Relaxed structures: Pnma Pt3Ge2(100) on P41212 SiO2(100)

2 cells of Pt3Ge2(100) on 3 of SiO2(100), with [001] along [001]; the film is strained by −0.4% and −1.8% in the plane and +1.6% along its normal. The learned potential PET-MAD placed the film on the substrate, for up to three pairs of terminations. DFT then relaxed up to 6 Å on each side of the interface, with the rest of the substrate held and the rest of the film rigid, and the same atoms of each slab alone.

The interface (32 Ge, 96 O, 48 Pt and 48 Si atoms), relaxed in r2SCAN+rVV10:
224
Lattice="0 6.8552 0 -14.861 0 0 0 0 44.8" pbc="T T F"
O -13.724 3.572 6.963
O -8.771 3.572 6.963
O -3.817 3.572 6.963
O -14.232 6.293 7.443
O -9.278 6.293 7.443
O -4.325 6.293 7.443
O -11.822 5.474 7.523
O -6.868 5.474 7.523
O -1.915 5.474 7.523
Si -13.369 4.84 7.726
Si -8.415 4.84 7.726
Si -3.462 4.84 7.726
Si -10.774 6.593 7.768
Si -5.82 6.593 7.768
Si -0.867 6.593 7.768
O -11.195 1.179 8.234
O -6.242 1.179 8.234
O -1.288 1.179 8.234
O -13.518 4.765 9.383
O -8.565 4.765 9.383
O -3.611 4.765 9.383
Si -11.424 1.758 9.759
Si -6.471 1.758 9.759
Si -1.517 1.758 9.759
O -12.955 2.177 9.956
O -8.001 2.177 9.956
O -3.048 2.177 9.956
O -10.469 3.012 10.043
O -5.515 3.012 10.043
O -0.561 3.012 10.043
Si -13.883 3.47 10.265
Si -8.929 3.47 10.265
Si -3.976 3.47 10.265
O -11.065 0.462 10.668
O -6.112 0.462 10.668
O -1.158 0.462 10.668
O -13.687 3.877 11.815
O -8.733 3.877 11.815
O -3.779 3.877 11.815
Si -10.872 0 12.21
Si -5.918 0 12.21
Si -0.964 0 12.21
O -14.292 6.405 12.42
O -9.338 6.405 12.42
O -4.385 6.405 12.42
O -11.815 5.591 12.549
O -6.862 5.591 12.549
O -1.908 5.591 12.549
Si -13.348 5.141 12.759
Si -8.395 5.141 12.759
Si -3.441 5.141 12.759
O -11.21 1.264 13.154
O -6.256 1.264 13.154
O -1.302 1.264 13.154
O -13.559 4.691 14.292
O -8.605 4.691 14.292
O -3.651 4.691 14.292
Si -11.42 1.714 14.687
Si -6.466 1.714 14.687
Si -1.513 1.714 14.687
O -12.953 2.164 14.897
O -7.999 2.164 14.897
O -3.046 2.164 14.897
O -10.476 2.978 15.025
O -5.523 2.978 15.025
O -0.569 2.978 15.025
Si -13.897 3.428 15.235
Si -8.943 3.428 15.235
Si -3.989 3.428 15.235
O -11.082 0.45 15.631
O -6.128 0.45 15.631
O -1.174 0.45 15.631
O -13.687 3.877 16.769
O -8.733 3.877 16.769
O -3.779 3.877 16.769
Si -10.872 0 17.164
Si -5.918 0 17.164
Si -0.964 0 17.164
O -14.292 6.405 17.374
O -9.338 6.405 17.374
O -4.385 6.405 17.374
O -11.815 5.591 17.502
O -6.862 5.591 17.502
O -1.908 5.591 17.502
Si -13.348 5.141 17.712
Si -8.395 5.141 17.712
Si -3.441 5.141 17.712
O -11.21 1.264 18.108
O -6.256 1.264 18.108
O -1.302 1.264 18.108
O -13.559 4.691 19.245
O -8.605 4.691 19.245
O -3.651 4.691 19.245
Si -11.42 1.714 19.641
Si -6.466 1.714 19.641
Si -1.513 1.714 19.641
O -12.953 2.164 19.851
O -7.999 2.164 19.851
O -3.046 2.164 19.851
O -10.476 2.978 19.979
O -5.523 2.978 19.979
O -0.569 2.978 19.979
Si -13.897 3.428 20.189
Si -8.943 3.428 20.189
Si -3.989 3.428 20.189
O -11.079 0.433 20.549
O -6.114 0.498 20.632
O -1.178 0.512 20.658
O -13.598 3.874 21.71
O -8.725 3.892 21.712
O -3.82 3.776 21.753
Si -10.77 0.029 22.079
O -1.764 5.288 22.135
O -4.211 6.34 22.093
Si -0.91 6.659 22.075
Si -5.767 6.768 22.09
O -14.187 6.397 22.2
O -9.208 6.478 22.172
O -6.744 5.509 22.349
O -11.688 5.604 22.457
Si -3.313 5.08 22.552
Si -13.229 5.16 22.616
Si -8.314 5.195 22.572
O -11.092 1.308 23.002
O -5.96 0.976 23.278
O -1.432 0.62 23.36
O -8.59 4.858 24.125
O -0.527 2.896 24.154
O -13.508 4.758 24.158
O -3.487 4.875 24.158
O -7.971 2.268 24.251
O -3.123 2.303 24.382
Si -1.616 1.747 24.469
Si -11.332 1.773 24.538
Si -6.416 1.907 24.49
O -5.529 3.263 24.51
O -12.883 2.25 24.692
O -10.407 3.091 24.829
Si -14.02 3.403 24.893
Si -8.83 3.481 24.946
Si -3.99 3.554 24.971
O -10.976 0.527 25.482
O -6.219 1.158 25.95
O -1.451 1.147 25.999
Pt -14.667 3.727 27.087
Pt -7.995 3.722 27.092
Pt -14.718 6.572 27.139
Pt -7.874 6.581 27.189
Pt -3.855 3.634 27.299
Pt -11.367 0.365 27.497
Ge -5.333 1.607 27.495
Ge -2.393 1.609 27.523
Ge -5.938 5.088 27.521
Ge -1.815 5.118 27.512
Ge -13.423 1.764 27.616
Ge -9.214 1.746 27.677
Ge -12.814 5.158 27.717
Ge -9.802 5.186 27.775
Pt -3.876 6.447 27.865
Pt -11.306 3.173 28.138
Pt -6.079 3.25 29.253
Pt -1.668 3.279 29.273
Pt -6.125 0.112 29.436
Pt -1.615 0.117 29.444
Pt -13.45 0.015 29.527
Pt -9.126 6.85 29.578
Pt -13.673 3.469 29.733
Pt -8.944 3.458 29.745
Ge -3.872 3.449 30.413
Ge -3.873 0.029 30.554
Ge -11.303 0.053 30.606
Ge -11.307 3.454 30.636
Ge -7.525 5.203 30.692
Ge -0.204 5.229 30.685
Ge -7.565 1.691 30.762
Ge -0.169 1.693 30.753
Pt -5.275 5.116 31.708
Pt -2.461 5.127 31.707
Pt -12.722 1.746 31.82
Pt -9.88 1.736 31.828
Pt -5.269 1.811 31.751
Pt -2.464 1.802 31.758
Pt -12.718 5.191 31.797
Pt -9.887 5.189 31.802
Pt -7.582 1.547 33.312
Pt -0.151 1.547 33.312
Pt -7.589 5.379 33.269
Pt -0.159 5.379 33.269
Ge -13.339 3.467 33.672
Ge -9.264 3.465 33.672
Ge -5.909 3.467 33.672
Ge -1.834 3.465 33.672
Ge -12.988 0.041 33.798
Ge -9.61 0.044 33.809
Ge -5.557 0.041 33.798
Ge -2.18 0.044 33.809
Pt -11.308 1.926 34.223
Pt -3.877 1.926 34.223
Pt -11.3 5.001 34.173
Pt -3.869 5.001 34.173
Pt -13.642 5.12 35.65
Pt -6.212 5.12 35.65
Pt -13.641 1.824 35.703
Pt -8.973 1.822 35.697
Pt -6.21 1.824 35.703
Pt -1.543 1.822 35.697
Pt -8.96 5.113 35.657
Pt -1.53 5.113 35.657
Ge -11.294 5.165 36.722
Ge -3.864 5.165 36.722
Ge -11.306 1.782 36.82
Ge -3.876 1.782 36.82
Ge -7.587 0.035 37.001
Ge -0.156 0.035 37.001
Ge -7.586 3.476 37.169
Ge -0.156 3.476 37.169
Pt -12.709 0.004 37.737
Pt -9.892 0.014 37.744
Pt -5.278 0.004 37.737
Pt -2.461 0.014 37.744
Pt -12.696 3.52 37.837
Pt -9.904 3.507 37.842
Pt -5.266 3.52 37.837
Pt -2.474 3.507 37.842

The strained slab of Pnma Pt3Ge2(100) alone (32 Ge and 48 Pt atoms), relaxed in r2SCAN+rVV10:
80
Lattice="0 6.8552 0 -14.861 0 0 0 0 24" pbc="T T F"
Pt -7.583 3.729 6.739
Pt -0.153 3.729 6.739
Pt -7.583 6.619 6.731
Pt -0.152 6.619 6.731
Ge -13.395 1.742 6.948
Ge -9.202 1.742 6.945
Ge -5.964 1.742 6.948
Ge -1.772 1.742 6.945
Ge -12.912 5.162 6.999
Ge -9.684 5.163 6.999
Ge -5.482 5.162 6.999
Ge -2.254 5.163 6.999
Pt -11.299 0.302 7.316
Pt -3.868 0.302 7.316
Pt -11.297 3.208 7.362
Pt -3.867 3.208 7.362
Pt -13.558 0.019 9.016
Pt -9.04 0.022 9.015
Pt -6.128 0.019 9.016
Pt -1.609 0.022 9.015
Pt -13.582 3.412 9.045
Pt -9.014 3.408 9.045
Pt -6.151 3.412 9.045
Pt -1.583 3.408 9.045
Ge -11.299 0.02 9.973
Ge -3.869 0.02 9.973
Ge -11.297 3.425 9.985
Ge -3.866 3.425 9.985
Ge -7.585 5.171 10.212
Ge -0.154 5.171 10.212
Ge -7.582 1.694 10.252
Ge -0.152 1.694 10.252
Pt -12.693 5.145 11.249
Pt -9.908 5.149 11.248
Pt -5.262 5.145 11.249
Pt -2.477 5.149 11.248
Pt -12.696 1.722 11.273
Pt -9.898 1.719 11.278
Pt -5.265 1.722 11.273
Pt -2.468 1.719 11.278
Pt -7.587 5.349 12.749
Pt -0.157 5.349 12.749
Pt -7.58 1.518 12.791
Pt -0.149 1.518 12.791
Ge -13.337 3.437 13.152
Ge -9.263 3.435 13.152
Ge -5.907 3.437 13.152
Ge -1.832 3.435 13.152
Ge -12.986 0.011 13.278
Ge -9.608 0.015 13.289
Ge -5.555 0.011 13.278
Ge -2.178 0.015 13.289
Pt -11.306 1.896 13.703
Pt -3.875 1.896 13.703
Pt -11.298 4.971 13.653
Pt -3.867 4.971 13.653
Pt -13.641 5.09 15.13
Pt -8.959 5.083 15.137
Pt -6.21 5.09 15.13
Pt -1.528 5.083 15.137
Pt -13.639 1.794 15.183
Pt -8.971 1.793 15.177
Pt -6.209 1.794 15.183
Pt -1.541 1.793 15.177
Ge -11.293 5.135 16.202
Ge -3.862 5.135 16.202
Ge -11.305 1.752 16.3
Ge -3.874 1.752 16.3
Ge -7.585 0.005 16.481
Ge -0.155 0.005 16.481
Ge -7.584 3.446 16.649
Ge -0.154 3.446 16.649
Pt -12.707 6.83 17.217
Pt -9.89 6.839 17.224
Pt -5.277 6.83 17.217
Pt -2.459 6.839 17.224
Pt -12.694 3.49 17.316
Pt -9.903 3.477 17.322
Pt -5.264 3.49 17.316
Pt -2.472 3.477 17.322

The interface (32 Ge, 96 O, 48 Pt and 48 Si atoms), relaxed in r2SCAN+rVV10:
224
Lattice="0 6.8552 0 -14.861 0 0 0 0 44.8" pbc="T T F"
O -13.724 3.572 6.886
O -8.771 3.572 6.886
O -3.817 3.572 6.886
O -11.822 5.474 7.445
O -6.868 5.474 7.445
O -1.915 5.474 7.445
O -14.232 6.293 7.365
O -9.278 6.293 7.365
O -4.325 6.293 7.365
Si -13.369 4.84 7.648
Si -8.415 4.84 7.648
Si -3.462 4.84 7.648
Si -10.774 6.593 7.69
Si -5.82 6.593 7.69
Si -0.867 6.593 7.69
O -11.195 1.179 8.156
O -6.242 1.179 8.156
O -1.288 1.179 8.156
O -13.518 4.765 9.306
O -8.565 4.765 9.306
O -3.611 4.765 9.306
Si -11.424 1.758 9.681
Si -6.471 1.758 9.681
Si -1.517 1.758 9.681
O -12.955 2.177 9.878
O -8.001 2.177 9.878
O -3.048 2.177 9.878
O -10.469 3.012 9.965
O -5.515 3.012 9.965
O -0.561 3.012 9.965
Si -13.883 3.47 10.188
Si -8.929 3.47 10.188
Si -3.976 3.47 10.188
O -11.065 0.462 10.59
O -6.112 0.462 10.59
O -1.158 0.462 10.59
O -13.687 3.877 11.737
O -8.733 3.877 11.737
O -3.779 3.877 11.737
Si -10.872 0 12.133
Si -5.918 0 12.133
Si -0.964 0 12.133
O -14.292 6.405 12.343
O -9.338 6.405 12.343
O -4.385 6.405 12.343
O -11.815 5.591 12.471
O -6.862 5.591 12.471
O -1.908 5.591 12.471
Si -13.348 5.141 12.681
Si -8.395 5.141 12.681
Si -3.441 5.141 12.681
O -11.21 1.264 13.076
O -6.256 1.264 13.076
O -1.302 1.264 13.076
O -13.559 4.691 14.214
O -8.605 4.691 14.214
O -3.651 4.691 14.214
Si -11.42 1.714 14.609
Si -6.466 1.714 14.609
Si -1.513 1.714 14.609
O -12.953 2.164 14.82
O -7.999 2.164 14.82
O -3.046 2.164 14.82
O -10.476 2.978 14.948
O -5.523 2.978 14.948
O -0.569 2.978 14.948
Si -13.897 3.428 15.158
Si -8.943 3.428 15.158
Si -3.989 3.428 15.158
O -11.082 0.45 15.553
O -6.128 0.45 15.553
O -1.174 0.45 15.553
O -13.687 3.877 16.691
O -8.733 3.877 16.691
O -3.779 3.877 16.691
Si -10.872 0 17.086
Si -5.918 0 17.086
Si -0.964 0 17.086
O -14.292 6.405 17.296
O -9.338 6.405 17.296
O -4.385 6.405 17.296
O -11.815 5.591 17.424
O -6.862 5.591 17.424
O -1.908 5.591 17.424
Si -13.348 5.141 17.634
Si -8.395 5.141 17.634
Si -3.441 5.141 17.634
O -11.21 1.264 18.03
O -6.256 1.264 18.03
O -1.302 1.264 18.03
O -13.559 4.691 19.168
O -8.605 4.691 19.168
O -3.651 4.691 19.168
Si -11.42 1.714 19.563
Si -6.466 1.714 19.563
Si -1.513 1.714 19.563
O -12.953 2.164 19.773
O -7.999 2.164 19.773
O -3.046 2.164 19.773
O -10.476 2.978 19.901
O -5.523 2.978 19.901
O -0.569 2.978 19.901
Si -13.897 3.428 20.111
Si -8.943 3.428 20.111
Si -3.989 3.428 20.111
O -11.044 0.364 20.37
O -6.149 0.432 20.481
O -1.132 0.467 20.519
O -8.708 3.91 21.644
O -3.824 3.955 21.641
O -13.74 3.794 21.667
Si -10.917 6.746 21.902
Si -0.916 6.847 22.05
Si -5.965 0.099 22.051
O -11.792 5.427 22.203
O -14.267 6.316 22.268
O -9.379 6.415 22.255
O -4.417 6.531 22.254
O -1.936 5.636 22.353
O -6.883 5.686 22.44
Si -13.315 5.051 22.573
Si -8.403 5.175 22.613
Si -3.485 5.246 22.565
O -11.493 1.14 22.734
O -6.387 1.455 22.856
O -1.165 1.246 23.025
O -13.409 4.594 24.122
O -3.703 4.876 24.13
O -8.587 4.726 24.163
Si -11.398 1.597 24.271
O -10.47 2.929 24.265
Si -6.463 1.814 24.443
Si -1.5 1.737 24.527
O -3.013 2.35 24.473
O -12.91 2 24.735
O -5.515 3.114 24.788
O -7.957 2.284 24.922
O -0.475 2.964 24.879
Si -9.115 3.442 24.997
Si -3.952 3.553 25.01
O -10.783 0.394 25.128
Si -13.769 3.344 25.09
O -5.924 0.492 25.154
O -1.416 0.56 25.611
Pt -5.81 0.2 27.122
Pt -10.336 0.282 27.075
Pt -2.878 0.271 27.121
Pt -10.184 3.94 27.077
Pt -2.993 3.874 27.169
Pt -13.157 0.354 27.304
Pt -5.703 3.949 27.274
Pt -13.167 3.966 27.271
Ge -8.049 0.46 27.898
Ge -0.617 3.867 27.924
Ge -0.61 0.404 28.125
Ge -8.022 3.924 28.064
Ge -4.344 2.005 28.178
Ge -11.684 2.164 28.162
Ge -11.69 5.584 28.394
Ge -4.297 5.614 28.401
Pt -9.44 2.064 29.328
Pt -6.641 2.127 29.316
Pt -2 2.169 29.302
Pt -14.053 2.145 29.356
Pt -1.964 5.499 29.406
Pt -6.629 5.696 29.423
Pt -9.415 5.799 29.399
Pt -14.049 5.534 29.457
Pt -11.748 2.393 30.841
Pt -4.313 2.352 30.82
Pt -11.732 5.378 30.939
Pt -4.29 5.37 30.917
Ge -2.651 0.463 31.226
Ge -9.695 3.852 31.247
Ge -13.385 0.467 31.26
Ge -10.122 0.478 31.333
Ge -5.975 0.459 31.261
Ge -13.804 3.867 31.35
Ge -6.334 3.86 31.324
Ge -2.274 3.862 31.391
Pt -8.021 1.933 31.731
Pt -0.603 1.948 31.73
Pt -8.037 5.735 31.754
Pt -0.604 5.841 31.791
Pt -13.156 2.156 33.271
Pt -10.314 2.151 33.269
Pt -5.725 2.156 33.271
Pt -2.883 2.151 33.269
Pt -13.163 5.622 33.287
Pt -10.323 5.625 33.302
Pt -5.732 5.622 33.287
Pt -2.892 5.625 33.302
Ge -8.02 2.153 34.292
Ge -0.59 2.153 34.292
Ge -8.024 5.611 34.345
Ge -0.594 5.611 34.345
Ge -11.738 3.874 34.535
Ge -4.308 3.874 34.535
Ge -11.74 0.472 34.579
Ge -4.309 0.472 34.579
Pt -14 0.477 35.544
Pt -9.479 0.477 35.55
Pt -6.57 0.477 35.544
Pt -2.049 0.477 35.55
Pt -14.003 3.871 35.526
Pt -9.473 3.864 35.526
Pt -6.573 3.871 35.526
Pt -2.043 3.864 35.526
Pt -11.739 0.739 37.213
Pt -4.309 0.739 37.213
Pt -11.74 3.598 37.186
Pt -4.309 3.598 37.186
Ge -13.351 5.592 37.445
Ge -10.129 5.59 37.438
Ge -5.921 5.592 37.445
Ge -2.699 5.59 37.438
Ge -13.877 2.168 37.583
Ge -9.607 2.172 37.582
Ge -6.447 2.168 37.583
Ge -2.176 2.172 37.582
Pt -8.023 0.151 37.856
Pt -0.593 0.151 37.856
Pt -8.022 4.178 37.85
Pt -0.592 4.178 37.85

The strained slab of Pnma Pt3Ge2(100) alone (32 Ge and 48 Pt atoms), relaxed in r2SCAN+rVV10:
80
Lattice="0 6.8552 0 -14.861 0 0 0 0 24" pbc="T T F"
Pt -13.159 3.907 6.723
Pt -10.37 3.908 6.723
Pt -5.729 3.908 6.723
Pt -2.939 3.907 6.722
Pt -13.158 0.449 6.788
Pt -10.372 0.448 6.787
Pt -5.727 0.448 6.788
Pt -2.941 0.449 6.787
Ge -8.049 3.898 7.428
Ge -0.619 3.898 7.427
Ge -8.05 0.461 7.529
Ge -0.619 0.461 7.531
Ge -11.764 2.201 7.754
Ge -4.334 2.201 7.754
Ge -11.764 5.582 7.793
Ge -4.333 5.582 7.794
Pt -14.103 2.212 8.85
Pt -6.673 2.21 8.85
Pt -9.429 2.21 8.852
Pt -1.998 2.212 8.852
Pt -14.102 5.573 8.878
Pt -9.423 5.573 8.874
Pt -6.672 5.574 8.878
Pt -1.993 5.571 8.874
Pt -11.766 2.379 10.319
Pt -4.335 2.379 10.319
Pt -11.761 5.405 10.348
Pt -4.331 5.405 10.348
Ge -13.429 0.467 10.719
Ge -10.1 0.469 10.718
Ge -5.998 0.467 10.72
Ge -2.669 0.469 10.717
Ge -13.8 3.894 10.854
Ge -9.729 3.893 10.857
Ge -6.37 3.894 10.854
Ge -2.299 3.893 10.858
Pt -8.046 1.963 11.219
Pt -0.616 1.963 11.219
Pt -8.054 5.822 11.247
Pt -0.624 5.823 11.247
Pt -13.182 2.163 12.739
Pt -10.339 2.157 12.736
Pt -5.751 2.163 12.739
Pt -2.909 2.157 12.736
Pt -13.189 5.628 12.755
Pt -10.348 5.631 12.769
Pt -5.758 5.628 12.755
Pt -2.918 5.631 12.769
Ge -8.046 2.159 13.76
Ge -0.616 2.159 13.76
Ge -8.05 5.617 13.813
Ge -0.619 5.617 13.813
Ge -11.766 0.478 14.046
Ge -4.335 0.478 14.046
Ge -11.764 3.88 14.002
Ge -4.333 3.88 14.002
Pt -14.026 0.483 15.012
Pt -9.505 0.483 15.017
Pt -6.596 0.483 15.012
Pt -2.075 0.483 15.017
Pt -14.029 3.877 14.994
Pt -9.499 3.87 14.993
Pt -6.598 3.877 14.994
Pt -2.069 3.87 14.993
Pt -11.765 0.745 16.68
Pt -4.334 0.745 16.68
Pt -11.766 3.604 16.653
Pt -4.335 3.604 16.653
Ge -13.377 5.598 16.912
Ge -10.155 5.596 16.905
Ge -5.947 5.598 16.912
Ge -2.725 5.596 16.905
Ge -9.632 2.178 17.049
Ge -2.202 2.178 17.049
Ge -13.903 2.174 17.05
Ge -6.473 2.174 17.05
Pt -8.049 0.157 17.324
Pt -0.619 0.157 17.324
Pt -8.048 4.184 17.318
Pt -0.618 4.184 17.318

The interface (32 Ge, 96 O, 48 Pt and 48 Si atoms), relaxed in r2SCAN+rVV10:
224
Lattice="0 6.8552 0 -14.861 0 0 0 0 46.08" pbc="T T F"
O -11.185 0.324 6.919
O -6.232 0.324 6.919
O -1.278 0.324 6.919
Si -10.905 0.175 8.396
Si -5.951 0.175 8.396
Si -0.997 0.175 8.396
O -14.288 6.581 8.866
O -9.335 6.581 8.866
O -4.381 6.581 8.866
O -11.733 5.717 9.178
O -6.78 5.717 9.178
O -1.826 5.717 9.178
O -11.212 1.395 9.466
O -6.258 1.395 9.466
O -1.304 1.395 9.466
Si -13.257 5.606 9.471
Si -8.303 5.606 9.471
Si -3.35 5.606 9.471
O -13.701 4.533 10.519
O -8.747 4.533 10.519
O -3.793 4.533 10.519
Si -11.48 1.703 11.004
Si -6.527 1.703 11.004
Si -1.573 1.703 11.004
O -13.046 2.079 11.239
O -8.092 2.079 11.239
O -3.138 2.079 11.239
O -10.587 2.967 11.484
O -5.633 2.967 11.484
O -0.68 2.967 11.484
Si -13.985 3.332 11.595
Si -9.031 3.332 11.595
Si -4.078 3.332 11.595
O -11.117 0.414 11.918
O -6.164 0.414 11.918
O -1.21 0.414 11.918
O -13.687 3.877 13.069
O -8.733 3.877 13.069
O -3.779 3.877 13.069
Si -10.872 0 13.464
Si -5.918 0 13.464
Si -0.964 0 13.464
O -14.292 6.405 13.674
O -9.338 6.405 13.674
O -4.385 6.405 13.674
O -11.815 5.591 13.803
O -6.862 5.591 13.803
O -1.908 5.591 13.803
Si -13.348 5.141 14.012
Si -8.395 5.141 14.012
Si -3.441 5.141 14.012
O -11.21 1.264 14.408
O -6.256 1.264 14.408
O -1.302 1.264 14.408
O -13.559 4.691 15.546
O -8.605 4.691 15.546
O -3.651 4.691 15.546
Si -11.42 1.714 15.941
Si -6.466 1.714 15.941
Si -1.513 1.714 15.941
O -12.953 2.164 16.151
O -7.999 2.164 16.151
O -3.046 2.164 16.151
O -10.476 2.978 16.279
O -5.523 2.978 16.279
O -0.569 2.978 16.279
Si -13.897 3.428 16.489
Si -8.943 3.428 16.489
Si -3.989 3.428 16.489
O -11.082 0.45 16.885
O -6.128 0.45 16.885
O -1.174 0.45 16.885
O -13.687 3.877 18.023
O -8.733 3.877 18.023
O -3.779 3.877 18.023
Si -10.872 0 18.418
Si -5.918 0 18.418
Si -0.964 0 18.418
O -14.292 6.405 18.628
O -9.338 6.405 18.628
O -4.385 6.405 18.628
O -11.815 5.591 18.756
O -6.862 5.591 18.756
O -1.908 5.591 18.756
Si -13.348 5.141 18.966
Si -8.395 5.141 18.966
Si -3.441 5.141 18.966
O -11.21 1.264 19.362
O -6.256 1.264 19.362
O -1.302 1.264 19.362
O -13.559 4.691 20.499
O -8.605 4.691 20.499
O -3.651 4.691 20.499
Si -11.42 1.714 20.895
Si -6.466 1.714 20.895
Si -1.513 1.714 20.895
O -12.953 2.164 21.105
O -7.999 2.164 21.105
O -3.046 2.164 21.105
O -10.476 2.978 21.233
O -5.523 2.978 21.233
O -0.569 2.978 21.233
Si -13.897 3.428 21.443
Si -8.943 3.428 21.443
Si -3.989 3.428 21.443
O -6.113 0.498 21.875
O -11.065 0.549 21.954
O -1.215 0.591 22
O -8.721 3.83 22.974
O -3.71 3.796 22.976
O -13.664 3.908 22.956
O -4.149 6.348 23.233
O -14.085 6.516 23.285
Si -5.725 6.702 23.296
O -9.147 6.401 23.408
Si -10.716 6.799 23.417
Si -0.817 6.78 23.413
O -6.673 5.401 23.467
O -1.663 5.397 23.458
O -11.648 5.48 23.59
Si -3.224 5.129 23.738
Si -8.229 5.128 23.793
Si -13.229 5.235 23.766
O -5.951 0.778 24.566
O -10.996 0.899 24.678
O -1.138 0.678 24.807
O -8.446 4.753 25.344
O -3.468 4.856 25.312
O -13.649 4.993 25.312
O -12.862 2.519 25.364
O -5.496 3.158 25.501
O -7.876 2.098 25.584
O -3.046 2.209 25.604
O -0.602 3.054 25.631
Si -6.29 1.741 25.812
Si -11.479 1.842 25.913
Si -13.966 3.541 25.938
Si -1.526 1.744 25.984
O -10.323 3.016 26.003
Si -3.984 3.47 25.958
Si -8.753 3.354 26.093
O -8.244 3.638 27.613
O -13.838 3.717 27.552
O -3.958 3.726 27.566
Pt -12.117 1.127 28.04
Pt -5.689 1.104 27.979
Pt -1.45 1.296 28.331
Pt -12.353 5.183 28.496
Pt -5.469 5.179 28.459
Ge -3.54 6.743 28.627
Ge -6.752 3.1 28.708
Ge -14.266 6.704 28.713
Ge -0.08 3.309 28.945
Ge -11.159 3.092 29.012
Ge -2.893 3.295 28.974
Ge -10.451 6.528 29.009
Ge -7.353 6.512 29.092
Pt -1.508 5.388 29.168
Pt -9.113 4.461 29.404
Pt -8.913 1.525 29.48
Pt -3.637 1.537 30.515
Pt -14.205 1.569 30.536
Pt -6.538 1.533 30.834
Pt -14.175 4.823 30.806
Pt -3.753 4.86 30.799
Pt -11.299 1.424 30.916
Pt -6.679 4.785 30.863
Pt -11.309 4.896 30.989
Ge -1.499 1.461 31.729
Ge -8.915 1.476 31.936
Ge -8.96 4.859 31.892
Ge -1.535 4.915 31.921
Ge -5.208 6.63 31.947
Ge -12.745 6.633 32.015
Ge -12.706 3.118 32.063
Ge -5.152 3.141 32.051
Pt -7.515 6.568 33.042
Pt -2.951 6.692 33.023
Pt -0.117 6.659 33.04
Pt -2.907 3.106 33.063
Pt -0.108 3.123 33.076
Pt -10.364 3.173 33.121
Pt -7.514 3.183 33.117
Pt -10.348 6.61 33.089
Pt -12.655 2.979 34.614
Pt -5.225 2.979 34.614
Pt -12.663 6.81 34.572
Pt -5.232 6.81 34.572
Ge -14.338 4.896 34.975
Ge -10.982 4.898 34.975
Ge -6.907 4.896 34.975
Ge -3.552 4.898 34.975
Ge -14.684 1.476 35.112
Ge -10.631 1.472 35.101
Ge -7.253 1.476 35.112
Ge -3.2 1.472 35.101
Pt -8.951 3.358 35.526
Pt -1.52 3.358 35.526
Pt -8.943 6.433 35.476
Pt -1.512 6.433 35.476
Pt -14.047 3.254 37
Pt -11.284 3.256 37.006
Pt -6.616 3.254 37
Pt -3.853 3.256 37.006
Pt -14.034 6.544 36.96
Pt -6.604 6.544 36.96
Pt -11.286 6.552 36.953
Pt -3.855 6.552 36.953
Ge -8.938 6.597 38.025
Ge -1.507 6.597 38.025
Ge -8.95 3.214 38.123
Ge -1.519 3.214 38.123
Ge -12.66 1.466 38.304
Ge -5.23 1.466 38.304
Ge -12.66 4.907 38.472
Ge -5.229 4.907 38.472
Pt -10.352 1.436 39.04
Pt -7.535 1.445 39.047
Pt -2.921 1.436 39.04
Pt -0.104 1.445 39.047
Pt -7.547 4.939 39.145
Pt -0.117 4.939 39.145
Pt -10.339 4.952 39.139
Pt -2.909 4.952 39.139
